Relaxed structures: YPdGa2Al4

In YPdGa2Al4, every Pd atom was replaced by Ni, Cu or Zn. Each began in the structure of YPdGa2Al4, and the atoms and the lattice relaxed within its symmetry.

YPdGa2Al4 (P4/mmm), relaxed in LDA (GPAW):
{"group": "P4/mmm", "cell": {"a": 4.123, "c": 8.252}, "sites": [["Al", "4i", 0, 0.5, 0.3277], ["Ga", "2h", 0.5, 0.5, 0.1431], ["Pd", "1b", 0, 0, 0.5], ["Y", "1a", 0, 0, 0]]}

YPdGa2Al4 (P4/mmm), relaxed in SCAN+rVV10 (VASP):
{"group": "P4/mmm", "cell": {"a": 4.155, "c": 8.247}, "sites": [["Al", "4i", 0, 0.5, 0.3283], ["Ga", "2h", 0.5, 0.5, 0.1437], ["Pd", "1b", 0, 0, 0.5], ["Y", "1a", 0, 0, 0]]}

YNiGa2Al4 (P4/mmm), relaxed in LDA (GPAW):
{"group": "P4/mmm", "cell": {"a": 4.039, "c": 8.15}, "sites": [["Al", "4i", 0, 0.5, 0.3375], ["Ga", "2h", 0.5, 0.5, 0.1446], ["Ni", "1b", 0, 0, 0.5], ["Y", "1a", 0, 0, 0]]}

YNiGa2Al4 (P4/mmm), relaxed in r2SCAN (our DFT code):
{"group": "P4/mmm", "cell": {"a": 4.089, "c": 8.208}, "sites": [["Al", "4i", 0, 0.5, 0.3375], ["Ga", "2h", 0.5, 0.5, 0.1455], ["Ni", "1b", 0, 0, 0.5], ["Y", "1a", 0, 0, 0]]}

YNiGa2Al4 (P4/mmm), relaxed in SCAN+rVV10 (VASP):
{"group": "P4/mmm", "cell": {"a": 4.073, "c": 8.151}, "sites": [["Al", "4i", 0, 0.5, 0.3373], ["Ga", "2h", 0.5, 0.5, 0.1453], ["Ni", "1b", 0, 0, 0.5], ["Y", "1a", 0, 0, 0]]}

YCuGa2Al4 (P4/mmm), relaxed in LDA (GPAW):
{"group": "P4/mmm", "cell": {"a": 4.132, "c": 8.015}, "sites": [["Al", "4i", 0, 0.5, 0.3321], ["Cu", "1b", 0, 0, 0.5], ["Ga", "2h", 0.5, 0.5, 0.1474], ["Y", "1a", 0, 0, 0]]}

YCuGa2Al4 (P4/mmm), relaxed in r2SCAN (our DFT code):
{"group": "P4/mmm", "cell": {"a": 4.19, "c": 8.051}, "sites": [["Al", "4i", 0, 0.5, 0.3318], ["Cu", "1b", 0, 0, 0.5], ["Ga", "2h", 0.5, 0.5, 0.1485], ["Y", "1a", 0, 0, 0]]}

YCuGa2Al4 (P4/mmm), relaxed in SCAN+rVV10 (VASP):
{"group": "P4/mmm", "cell": {"a": 4.186, "c": 7.946}, "sites": [["Al", "4i", 0, 0.5, 0.3321], ["Cu", "1b", 0, 0, 0.5], ["Ga", "2h", 0.5, 0.5, 0.1495], ["Y", "1a", 0, 0, 0]]}

YZnGa2Al4 (P4/mmm), relaxed in LDA (GPAW):
{"group": "P4/mmm", "cell": {"a": 4.043, "c": 8.757}, "sites": [["Al", "4i", 0, 0.5, 0.323], ["Ga", "2h", 0.5, 0.5, 0.1395], ["Y", "1a", 0, 0, 0], ["Zn", "1b", 0, 0, 0.5]]}

YZnGa2Al4 (P4/mmm), relaxed in r2SCAN (our DFT code):
{"group": "P4/mmm", "cell": {"a": 4.102, "c": 8.797}, "sites": [["Al", "4i", 0, 0.5, 0.3227], ["Ga", "2h", 0.5, 0.5, 0.1417], ["Y", "1a", 0, 0, 0], ["Zn", "1b", 0, 0, 0.5]]}

YZnGa2Al4 (P4/mmm), relaxed in SCAN+rVV10 (VASP):
{"group": "P4/mmm", "cell": {"a": 4.073, "c": 8.806}, "sites": [["Al", "4i", 0, 0.5, 0.3234], ["Ga", "2h", 0.5, 0.5, 0.1406], ["Y", "1a", 0, 0, 0], ["Zn", "1b", 0, 0, 0.5]]}
